Relaxed surfaces of PdBe3 (I4/mmm)

Miller indices refer to the conventional cell with roughly a = 3.2 Å, c = 7.5 Å. A slab's termination, or an adsorbate's site, needn't be the most stable one. Unless it was free, the lattice is the bulk crystal's, which may come from another functional.

A (001) slab (12 Be and 4 Pd atoms), relaxed in r2SCAN with the first 8 atoms held:
16
Lattice="3.3062 0 0 0 3.3062 0 0 0 26.8705" pbc="T T F"
Be 1.653 0 10.737
Be 0 1.653 10.737
Pd 0 0 12.536
Be 1.653 1.653 12.536
Be 1.653 0 14.335
Be 0 1.653 14.335
Be 0 0 16.133
Pd 1.653 1.653 16.133
Be 1.653 0 7.209
Be 0 1.653 7.209
Be 0 0 8.85
Pd 1.653 1.653 8.956
Be 1.653 0 17.914
Be 0 1.653 17.914
Be 1.653 1.653 19.531
Pd 0 0 19.612
